Relaxed structures: ScBr3

Sheets with different numbers of (0001) layers were taken from layered ScBr3, stacked as in the bulk. Each sheet stands free in vacuum, and its atoms and in-plane lattice relaxed.

ScBr3 (R-3), relaxed in r2SCAN+D3(BJ) (our DFT code):
{"group": "R-3", "cell": {"a": 6.668, "c": 18.817}, "sites": [["Br", "18f", 0.0006, 0.3517, 0.4191], ["Sc", "6c", 0, 0, 0.1664]]}

ScBr3 (R-3), relaxed in rVV10 (our DFT code):
{"group": "R-3", "cell": {"a": 6.695, "c": 18.613}, "sites": [["Br", "18f", 0.0008, 0.3484, 0.4173], ["Sc", "6c", 0, 0, 0.1664]]}

ScBr3 (R-3), relaxed in HSE06+D3 (VASP):
{"group": "R-3", "cell": {"a": 6.729, "c": 19.521}, "sites": [["Br", "18f", 0.0004, 0.6431, 0.4219], ["Sc", "6c", 0, 0, 0.1665]]}

A sheet of ScBr3 (R-3), 1 layer, relaxed in r2SCAN+D3(BJ) (our DFT code):
8
Lattice="6.6899 0 0 -3.345 5.7937 0 0 0 16.0777" pbc="T T F"
Br 2.162 0.119 6.512
Br 5.506 1.813 6.512
Br 2.367 3.862 6.512
Sc 0 0 8.039
Sc 3.345 1.931 8.039
Br 4.528 0.119 9.566
Br 1.183 1.813 9.566
Br 4.323 3.862 9.566

A sheet of ScBr3 (R-3), 1 layer, relaxed in rVV10 (our DFT code):
8
Lattice="6.713 0 0 -3.3565 5.8136 0 0 0 16.0777" pbc="T T F"
Br 2.179 0.102 6.495
Br 5.535 1.836 6.495
Br 2.355 3.876 6.495
Sc 0 0 8.039
Sc 3.356 1.938 8.039
Br 4.534 0.102 9.583
Br 1.178 1.836 9.583
Br 4.358 3.876 9.583

A sheet of ScBr3 (R-3), 1 layer, relaxed in HSE06+D3 (VASP):
8
Lattice="6.7429 0 0 -3.3714 5.8395 0 0 0 16.0777" pbc="T T F"
Br 2.161 0.149 6.509
Br 5.533 1.797 6.509
Br 2.42 3.893 6.509
Sc 0 0 8.039
Sc 3.371 1.947 8.039
Br 4.582 0.149 9.569
Br 1.21 1.797 9.569
Br 4.323 3.893 9.569

A sheet of ScBr3 (R-3), 2 layers, relaxed in r2SCAN+D3(BJ) (our DFT code):
16
Lattice="6.6787 0 0 -3.3394 5.7839 0 0 0 22.2822" pbc="T T F"
Br 2.161 0.116 6.47
Br 5.498 1.813 6.47
Br 2.359 3.855 6.47
Sc 0 0 7.996
Sc 3.339 1.928 8
Br 4.517 0.106 9.519
Br 1.173 1.819 9.519
Br 4.328 3.858 9.519
Br -1.173 2.037 12.763
Br 2.162 3.75 12.763
Br -0.989 5.782 12.763
Sc 3.339 1.928 14.282
Sc 0 3.856 14.286
Br 4.319 0.001 15.812
Br 1.181 2.043 15.812
Br 4.518 3.74 15.812

A sheet of ScBr3 (R-3), 2 layers, relaxed in rVV10 (our DFT code):
16
Lattice="6.7032 0 0 -3.3516 5.8052 0 0 0 22.2822" pbc="T T F"
Br 2.179 0.099 6.481
Br 5.528 1.838 6.481
Br 2.348 3.869 6.481
Sc 0 0 8.024
Sc 3.352 1.935 8.029
Br 4.523 0.088 9.567
Br 1.167 1.844 9.567
Br 4.366 3.873 9.567
Br -1.167 2.026 12.716
Br 2.18 3.782 12.716
Br -1.014 5.802 12.716
Sc 3.352 1.935 14.254
Sc 0 3.87 14.258
Br 4.356 0.001 15.801
Br 1.175 2.032 15.801
Br 4.524 3.771 15.801

A sheet of ScBr3 (R-3), 2 layers, relaxed in HSE06+D3 (VASP):
16
Lattice="6.7391 0 0 -3.3696 5.8363 0 0 0 22.2822" pbc="T T F"
Br 2.161 0.15 6.363
Br 5.529 1.796 6.363
Br 2.419 3.89 6.363
Sc 0 0 7.892
Sc 3.37 1.945 7.894
Br 4.576 0.142 9.417
Br 1.204 1.802 9.417
Br 4.328 3.892 9.417
Br -1.204 2.088 12.865
Br 2.163 3.749 12.865
Br -0.959 5.835 12.865
Sc 3.37 1.945 14.388
Sc 0 3.891 14.39
Br 4.32 0.001 15.92
Br 1.21 2.094 15.92
Br 4.578 3.741 15.92

A sheet of ScBr3 (R-3), 3 layers, relaxed in r2SCAN+D3(BJ) (our DFT code):
24
Lattice="6.6754 0 0 -3.3377 5.7811 0 0 0 28.4866" pbc="T T F"
Br 2.16 0.115 6.45
Br 5.496 1.814 6.45
Br 2.357 3.853 6.45
Sc 0 0 7.976
Sc 3.338 1.927 7.98
Br 4.514 0.105 9.499
Br 1.172 1.82 9.499
Br 4.328 3.856 9.499
Br -1.17 2.035 12.723
Br 2.161 3.75 12.723
Br -0.99 5.777 12.723
Sc 3.338 1.927 14.239
Sc 0 3.854 14.248
Br 4.328 0.004 15.763
Br 1.177 2.031 15.763
Br 4.508 3.746 15.763
Br -0.99 1.925 18.988
Br 2.166 3.961 18.988
Br -1.176 5.676 18.988
Sc 0 0 20.511
Sc 0 3.854 20.507
Br 0.981 1.928 22.036
Br -2.158 3.968 22.036
Br 1.177 5.666 22.036

A sheet of ScBr3 (R-3), 3 layers, relaxed in rVV10 (our DFT code):
24
Lattice="6.6993 0 0 -3.3497 5.8018 0 0 0 28.4866" pbc="T T F"
Br 2.178 0.098 6.463
Br 5.525 1.838 6.463
Br 2.345 3.866 6.463
Sc 0 0 8.006
Sc 3.35 1.934 8.011
Br 4.52 0.087 9.55
Br 1.165 1.844 9.55
Br 4.364 3.87 9.55
Br -1.164 2.024 12.703
Br 2.179 3.782 12.703
Br -1.015 5.798 12.703
Sc 3.35 1.934 14.239
Sc 0 3.868 14.248
Br 4.365 0.004 15.784
Br 1.171 2.02 15.784
Br 4.513 3.778 15.784
Br -1.014 1.931 18.936
Br 2.184 3.958 18.936
Br -1.17 5.715 18.936
Sc 0 0 20.48
Sc 0 3.868 20.475
Br 1.004 1.935 22.023
Br -2.176 3.964 22.023
Br 1.171 5.704 22.023

A sheet of ScBr3 (R-3), 4 layers, relaxed in r2SCAN+D3(BJ) (our DFT code):
32
Lattice="6.6744 0 0 -3.3372 5.7802 0 0 0 34.6911" pbc="T T F"
Br 2.16 0.114 6.443
Br 5.495 1.814 6.443
Br 2.356 3.852 6.443
Sc 0 0 7.969
Sc 3.337 1.927 7.973
Br 4.513 0.104 9.491
Br 1.171 1.82 9.491
Br 4.328 3.856 9.491
Br -1.17 2.033 12.707
Br 2.161 3.751 12.707
Br -0.991 5.776 12.707
Sc 3.337 1.927 14.222
Sc 0 3.853 14.231
Br 4.329 0.004 15.745
Br 1.176 2.029 15.745
Br 4.507 3.747 15.745
Br -0.992 1.923 18.946
Br 2.168 3.96 18.946
Br -1.176 5.678 18.946
Sc 0 0 20.469
Sc 0 3.853 20.461
Br 0.991 1.931 21.984
Br -2.161 3.956 21.984
Br 1.17 5.673 21.984
Br 2.166 0.107 25.2
Br 5.499 1.823 25.2
Br 2.347 3.851 25.2
Sc 0 0 26.718
Sc 3.337 1.927 26.723
Br 4.516 0.113 28.248
Br 1.177 1.812 28.248
Br 4.318 3.855 28.248

A sheet of ScBr3 (R-3), 4 layers, relaxed in rVV10 (our DFT code):
32
Lattice="6.6979 0 0 -3.3489 5.8005 0 0 0 34.6911" pbc="T T F"
Br 2.178 0.097 6.455
Br 5.525 1.838 6.455
Br 2.344 3.866 6.455
Sc 0 0 7.998
Sc 3.349 1.934 8.003
Br 4.518 0.087 9.542
Br 1.165 1.844 9.542
Br 4.364 3.87 9.542
Br -1.163 2.023 12.691
Br 2.179 3.782 12.691
Br -1.016 5.796 12.691
Sc 3.349 1.934 14.227
Sc 0 3.867 14.236
Br 4.365 0.004 15.772
Br 1.17 2.019 15.772
Br 4.512 3.778 15.772
Br -1.016 1.929 18.919
Br 2.186 3.956 18.919
Br -1.17 5.715 18.919
Sc 0 0 20.464
Sc 0 3.867 20.455
Br 1.016 1.938 22
Br -2.179 3.952 22
Br 1.163 5.711 22
Br 2.184 0.089 25.149
Br 5.528 1.847 25.149
Br 2.334 3.864 25.149
Sc 0 0 26.688
Sc 3.349 1.934 26.693
Br 4.522 0.096 28.236
Br 1.171 1.836 28.236
Br 4.354 3.868 28.236
